Relaxed crystal structures

Sr3MnTa2O9 (P-3m1), relaxed in r2SCAN+U+rVV10:
{"group": "P-3m1", "cell": {"a": 5.697, "c": 7.028}, "sites": [["Sr", "1a", 0, 0, 0], ["Sr", "2d", "1/3", "2/3", 0.3384], ["Mn", "1b", 0, 0, 0.5], ["Ta", "2d", "1/3", "2/3", 0.8258], ["O", "3e", 0.5, 0, 0], ["O", "6i", 0.1713, 0.8287, 0.6776]]}

Sr2MnTaO6 (I4/m), relaxed in r2SCAN+U+rVV10:
{"group": "I4/m", "cell": {"a": 5.44, "c": 8.371}, "sites": [["Sr", "4d", 0, 0.5, 0.25], ["Mn", "2a", 0, 0, 0], ["Ta", "2b", 0, 0, 0.5], ["O", "4e", 0, 0, 0.2646], ["O", "8h", 0.2038, 0.2883, 0]]}

MnTaO4 (P-1), relaxed in r2SCAN+U+rVV10:
{"group": "P-1", "cell": {"a": 4.648, "b": 5.685, "c": 4.99, "alpha": 92.79, "beta": 91.51, "gamma": 86.13}, "sites": [["Mn", "2i", 0.4998, 0.6562, 0.2467], ["Ta", "2i", 0.0112, 0.17, 0.2526], ["O", "2i", 0.2678, 0.369, 0.4352], ["O", "2i", 0.2262, 0.8802, 0.4205], ["O", "2i", 0.7278, 0.3889, 0.082], ["O", "2i", 0.7784, 0.8969, 0.0681]]}

CaMn2O4 (P21/m), relaxed in r2SCAN+U+rVV10:
{"group": "P2_1/m", "cell": {"a": 5.524, "b": 5.621, "c": 5.622, "beta": 102.65}, "sites": [["Ca", "2e", 0.708, 0.25, 0.5032], ["Mn", "2a", 0, 0, 0], ["Mn", "2e", 0.4757, 0.25, 0.9794], ["O", "4f", 0.4276, 0.0031, 0.2099], ["O", "2e", 0.8995, 0.25, 0.1848], ["O", "2e", 0.0789, 0.25, 0.7982]]}

SrMn2O4 (P-1), relaxed in r2SCAN+U+rVV10:
{"group": "P-1", "cell": {"a": 5.118, "b": 6.266, "c": 6.148, "alpha": 98.45, "beta": 108.11, "gamma": 83.14}, "sites": [["Sr", "2i", 0.6901, 0.235, 0.4938], ["Mn", "1a", 0, 0, 0], ["Mn", "1c", 0, 0.5, 0], ["Mn", "2i", 0.4956, 0.258, 0.9722], ["O", "2i", 0.3783, 0.9814, 0.2086], ["O", "2i", 0.3856, 0.4828, 0.1908], ["O", "2i", 0.8689, 0.2444, 0.1692], ["O", "2i", 0.8856, 0.7443, 0.1901]]}

SrMn2O4 (R-3m), relaxed in r2SCAN+U+rVV10:
{"group": "R-3m", "cell": {"a": 3.581, "c": 25.166}, "sites": [["Sr", "3a", 0, 0, 0], ["Mn", "6c", 0, 0, 0.211], ["O", "6c", 0, 0, 0.2812], ["O", "6c", 0, 0, 0.1323]]}
